Relaxed surfaces of GeCaCo2O6 (R-3)

Miller indices refer to the conventional cell with roughly a = 4.9 Å, c = 16.4 Å. A slab's termination, or an adsorbate's site, needn't be the most stable one. Unless it was free, the lattice is the bulk crystal's, which may come from another functional.

A (2-1-16) slab (6 Ca, 12 Co, 6 Ge and 36 O atoms), relaxed in r2SCAN+rVV10:
60
Lattice="7.8567 0 0 -3.0265 7.8851 0 0 0 24.2867" pbc="T T F"
O 0.58 1.672 7.524
O 6.106 0.796 7.599
O -0.351 4.335 7.562
Co -1.989 5.251 7.613
O 4.2 6.13 7.594
O -1.332 7.073 7.571
Ca 3.991 0.107 7.742
Co 6.763 2.595 7.69
O 5.188 3.532 7.672
Ge 4.701 7.843 7.781
Ca 3.888 4.491 9.295
O 0.677 6.319 9.307
O 2.719 0.999 9.386
Co 1.032 1.883 9.375
O 1.709 3.669 9.371
Ge 0.033 4.52 9.358
O -1.712 5.358 9.436
O -0.661 2.717 9.478
Co -1.053 7.126 9.464
O 0.289 0.126 9.576
O 4.736 0.347 11.218
O 3.689 2.936 11.159
O 0.304 4.682 11.237
O 2.734 5.525 11.159
Co 1.064 6.439 11.177
Ge 3.016 1.167 11.265
Ca 6.954 1.199 11.29
O 1.314 1.994 11.275
Co 1.981 3.771 11.262
O -0.649 7.263 11.319
O 5.749 2.165 13.05
Co 4.073 3.075 13.025
O 4.739 4.853 13.012
Ca -0.901 5.648 12.997
Ge 3.037 5.68 13.022
O 3.675 7.469 12.967
Co 4.989 0.408 13.109
O 3.319 1.322 13.128
O 2.364 3.91 13.127
O 1.317 6.5 13.069
O -2.092 6.721 14.71
O -1.143 4.129 14.808
Co 4.08 7.606 14.823
O -0.091 1.489 14.851
Ge 6.02 2.326 14.928
O 4.344 3.178 14.915
Co 5.022 4.964 14.912
O 3.334 5.848 14.901
O 5.376 0.527 14.98
Ca 2.165 2.356 14.991
Ca 2.062 6.74 16.545
Ge -1.674 6.889 16.505
O 0.865 3.315 16.614
Co -0.71 4.252 16.597
O 1.853 0.716 16.693
Co 0.185 1.596 16.673
O 6.404 2.511 16.725
O -0.053 6.05 16.688
O 4.358 7.658 16.716
O 5.473 5.175 16.763

A (2-1-13) slab (10 Ca, 20 Co, 10 Ge and 60 O atoms), relaxed in r2SCAN+rVV10:
100
Lattice="8.446 0 0 -2.8153 11.9946 0 0 0 26.1579" pbc="T T F"
O 5.563 2.08 8.06
O 4.238 8.213 8.242
O 2.827 2.213 8.321
O 1.369 8.211 8.296
O -0.028 2.212 8.381
O -1.367 8.173 8.355
Co 1.363 1.04 8.683
Co 7.012 1.037 8.676
Ge 4.199 1.095 8.733
Ca 5.584 4.1 8.749
Co 0.008 7.014 8.663
Co 5.63 7.128 8.695
Ge 2.827 7.267 8.748
O 4.189 5.832 8.916
O 2.746 11.797 8.946
O 1.493 5.84 8.981
O 7.044 5.77 8.99
O 0.004 11.817 8.976
O 5.6 11.828 8.992
Ca -0.017 9.604 9.533
Ca 1.399 3.564 9.564
O 6.974 1.23 10.52
O 1.382 1.295 10.51
O 5.617 7.192 10.542
O 0.002 7.278 10.497
O 4.266 1.31 10.589
O 2.864 7.277 10.609
Co 4.212 5.952 10.829
Co 2.79 11.952 10.826
Ge 5.616 11.972 10.829
Co 2.8 0.097 10.895
Ge -1.375 6.015 10.856
Co 1.422 6.078 10.882
O -1.384 10.795 11.148
O 5.662 4.7 11.15
O 0.032 4.792 11.173
O 2.772 4.776 11.192
O 1.342 10.787 11.198
O 4.233 10.754 11.229
Ca 4.265 8.541 11.966
Ca 5.648 2.41 12.133
O 5.613 0.239 12.741
O 0.023 0.253 12.724
O -1.386 6.242 12.722
O 4.216 6.238 12.708
O 2.794 0.246 12.787
O 1.392 6.23 12.782
Co -1.408 10.955 13.047
Co 0.008 4.968 13.066
Ge 2.815 5.006 13.079
Co 5.623 5.044 13.092
Ge 1.408 11.003 13.079
Co 4.224 11.051 13.111
O 4.238 3.782 13.375
O 7.016 3.77 13.436
O 0.017 9.774 13.417
O 2.836 9.766 13.371
O 5.608 9.759 13.434
O 1.415 3.775 13.45
Ca -0.018 7.603 14.025
Ca 1.365 1.472 14.192
O -1.417 11.253 14.929
O 2.859 5.236 14.966
O 5.598 5.22 14.985
O -0.031 5.312 15.008
O 1.474 11.219 14.96
O 4.2 11.212 15.01
Co 4.208 3.934 15.276
Ge 7.006 3.997 15.302
Co 1.418 4.061 15.329
Co 2.831 9.915 15.262
Ge 5.645 10.034 15.329
Co 0.026 10.055 15.332
O 2.767 2.735 15.549
O 0.014 2.82 15.616
O 1.365 8.702 15.569
O 4.249 8.717 15.648
O -1.343 8.783 15.638
O 5.629 2.734 15.661
Ca 5.648 0.408 16.625
Ca 4.232 6.448 16.594
O 1.442 4.18 17.242
O 4.138 4.173 17.177
O 7.033 4.242 17.168
O 0.07 10.21 17.212
O 2.811 10.19 17.182
O 5.661 10.178 17.166
Ge 2.803 2.745 17.41
Ca 0.047 5.912 17.409
Ge 1.431 8.917 17.425
Co 0.001 2.884 17.463
Co 5.623 2.998 17.495
Co -1.381 8.976 17.482
Co 4.268 8.973 17.475
O 6.998 1.839 17.803
O 2.804 7.799 17.837
O 5.659 7.8 17.777
O 1.393 1.799 17.916
O 4.262 1.801 17.861
O 0.068 7.932 18.098

A (01-15) slab (8 Ca, 16 Co, 8 Ge and 48 O atoms), relaxed in r2SCAN+rVV10:
80
Lattice="9.2469 0 0 -2.5715 9.4075 0 0 0 25.5314" pbc="T T F"
O 6.503 5.122 7.7
O 0.675 5.059 7.83
O 0.134 2.101 8.16
Ge -0.995 5.089 8.203
O 5.883 2.359 8.542
O 4.399 7.076 8.537
Co 7.82 2.086 8.734
Co 6.293 6.866 8.653
Ca 1.869 3.353 8.798
O -1.129 6.757 8.804
Ca 0.898 7.545 8.807
Co 5.886 4.095 9.265
O 3.962 4.417 9.34
O 6.251 8.521 9.299
Co 4.481 8.778 9.314
O 2.573 9.127 9.362
O 7.774 3.814 9.461
Ge 5.347 1.466 10.083
O 5.961 5.812 10.122
Ge 4.082 6.138 10.101
O 7.225 1.062 10.155
O 3.485 1.845 10.166
O 2.235 6.508 10.228
O 5.545 3.196 10.91
O 4.253 7.909 10.935
Co 3.69 3.522 11.017
O 1.796 3.824 11.087
Co 2.401 8.239 11.058
O 0.521 8.506 11.076
Ca 6.186 9.253 11.485
Ca 7.334 4.551 11.629
O 5.061 0.586 11.765
Co 3.189 0.87 11.803
O 3.809 5.273 11.764
Co 1.91 5.567 11.838
O 1.324 1.211 12.038
O 0.043 5.909 12.025
O 3.388 2.578 12.642
O 2.107 7.277 12.673
Ge 1.535 2.943 12.77
Ge 0.244 7.654 12.761
O -0.328 3.32 12.858
O -1.609 8.018 12.889
O 1.736 4.688 13.507
O 0.456 9.386 13.494
Co 1.162 0.319 13.728
Co -0.131 5.03 13.694
O 8.536 0.604 13.767
O 7.217 5.324 13.768
Ca 3.692 6.046 13.902
Ca 4.84 1.344 14.046
O -0.017 6.772 14.444
O 1.259 2.091 14.456
Co -0.622 2.358 14.474
Co -1.911 7.075 14.514
O 6.773 2.688 14.596
O 5.481 7.4 14.621
O -0.456 4.089 15.304
O 6.372 0.127 15.376
Ge 6.944 4.459 15.43
O 5.065 4.785 15.41
O -1.706 8.752 15.365
Ge 5.679 9.131 15.448
O 3.252 6.783 16.071
O 8.454 1.47 16.169
Co 6.545 1.819 16.217
O 4.775 2.076 16.232
O 7.064 6.18 16.192
Co 5.14 6.501 16.267
Ca 0.882 3.052 16.724
O 2.908 3.84 16.728
Ca -0.09 7.244 16.734
Co 3.207 8.51 16.798
Co 4.734 3.731 16.878
O 6.627 3.521 16.995
O 5.143 8.237 16.99
Ge 2.774 5.508 17.329
O 1.645 8.496 17.371
O 1.104 5.538 17.702
O 4.523 5.475 17.832

A (10-14) slab (4 Ca, 8 Co, 4 Ge and 24 O atoms), relaxed in r2SCAN+rVV10:
40
Lattice="4.8763 0 0 0 7.8567 0 0 0 26.3965" pbc="T T F"
O 1.899 0.664 7.786
Co 2.561 2.171 8.138
O 3.29 4.034 8.086
Ca 0.091 7.563 8.672
O 4.209 1.831 8.765
Ge 4.795 3.517 9.001
O 0.772 5.217 9.044
O 1.626 2.915 9.551
Co 2.438 4.614 9.724
O 3.288 6.31 10.016
O 4.02 3.916 10.607
Co 4.872 5.603 10.781
O 0.81 7.319 10.941
O 1.651 4.947 11.442
Ge 2.434 6.667 11.672
Ca 2.403 2.729 11.814
O 3.203 0.513 12.013
O 4.056 6.008 12.43
Co 4.874 7.707 12.645
O 0.846 1.503 13.033
O 1.592 6.934 13.363
Co 2.44 0.731 13.752
O 3.259 2.429 13.967
O 4.112 0.068 14.383
Ca 0.036 5.708 14.583
Ge 0.005 1.77 14.724
O 0.787 3.49 14.955
O 1.628 1.118 15.456
Co 2.442 2.835 15.615
O 3.295 4.521 15.79
O 4.027 2.128 16.38
Co 0 3.823 16.673
O 0.812 5.522 16.846
O 1.667 3.22 17.353
Ge 2.519 4.92 17.395
O 3.105 6.607 17.631
Ca 2.347 0.875 17.725
O 4.024 4.403 18.31
Co 4.754 6.267 18.258
O 0.539 7.774 18.61
